Relaxed crystal structures

Rh34CS30 (Pm-3m), no spin, relaxed in r2SCAN:
{"group": "Pm-3m", "cell": {"a": 9.951}, "sites": [["Rh", "1a", 0, 0, 0], ["Rh", "3c", 0, 0.5, 0.5], ["Rh", "6f", 0.2689, 0.5, 0.5], ["Rh", "24m", 0.143, 0.143, 0.3566], ["S", "6e", 0.2368, 0, 0], ["S", "12i", 0, 0.3302, 0.3302], ["S", "12j", 0.5, 0.2689, 0.2689], ["C", "1b", 0.5, 0.5, 0.5]]}

Rh34SiS30 (Pm-3m), no spin, relaxed in r2SCAN:
{"group": "Pm-3m", "cell": {"a": 9.987}, "sites": [["Rh", "1a", 0, 0, 0], ["Rh", "3c", 0, 0.5, 0.5], ["Rh", "6f", 0.2608, 0.5, 0.5], ["Rh", "24m", 0.1431, 0.1431, 0.3561], ["S", "6e", 0.2365, 0, 0], ["S", "12i", 0, 0.3296, 0.3296], ["S", "12j", 0.5, 0.2679, 0.2679], ["Si", "1b", 0.5, 0.5, 0.5]]}

Rh34AsS30 (P4/mmm), no spin, relaxed in r2SCAN:
{"group": "P4/mmm", "cell": {"a": 9.965, "c": 10.034}, "sites": [["Rh", "1a", 0, 0, 0], ["Rh", "1c", 0.5, 0.5, 0], ["Rh", "2e", 0, 0.5, 0.5], ["Rh", "2h", 0.5, 0.5, 0.2603], ["Rh", "4o", 0.2609, 0.5, 0.5], ["Rh", "8r", 0.1459, 0.1459, 0.3534], ["Rh", "16u", 0.1445, 0.3569, 0.1441], ["S", "2g", 0, 0, 0.2258], ["S", "4l", 0.2382, 0, 0], ["S", "4j", 0.3303, 0.3303, 0], ["S", "8s", 0.3339, 0, 0.3273], ["S", "4k", 0.2714, 0.2714, 0.5], ["S", "8t", 0.271, 0.5, 0.2709], ["As", "1b", 0, 0, 0.5]]}

ArRh34S30 (Pm-3m), no spin, relaxed in r2SCAN:
{"group": "Pm-3m", "cell": {"a": 10.011}, "sites": [["Rh", "1a", 0, 0, 0], ["Rh", "3c", 0, 0.5, 0.5], ["Rh", "6f", 0.2481, 0.5, 0.5], ["Rh", "24m", 0.1432, 0.1432, 0.3562], ["S", "6e", 0.2362, 0, 0], ["S", "12i", 0, 0.329, 0.329], ["S", "12j", 0.5, 0.2679, 0.2679], ["Ar", "1b", 0.5, 0.5, 0.5]]}

NeRh34S30 (Pm-3m), no spin, relaxed in r2SCAN:
{"group": "Pm-3m", "cell": {"a": 9.98}, "sites": [["Rh", "1a", 0, 0, 0], ["Rh", "3c", 0, 0.5, 0.5], ["Rh", "6f", 0.2523, 0.5, 0.5], ["Rh", "24m", 0.1433, 0.1433, 0.3567], ["S", "6e", 0.2366, 0, 0], ["S", "12i", 0, 0.3295, 0.3295], ["S", "12j", 0.5, 0.2692, 0.2692], ["Ne", "1b", 0.5, 0.5, 0.5]]}

Rh17S15 (Pm-3m), relaxed in revTPSS:
{"group": "Pm-3m", "cell": {"a": 9.896}, "sites": [["Rh", "1a", 0, 0, 0], ["Rh", "3c", 0, 0.5, 0.5], ["Rh", "6f", 0.2629, 0.5, 0.5], ["Rh", "24m", 0.142, 0.142, 0.3573], ["S", "6e", 0.2356, 0, 0], ["S", "12i", 0, 0.3309, 0.3309], ["S", "12j", 0.5, 0.2704, 0.2704]]}
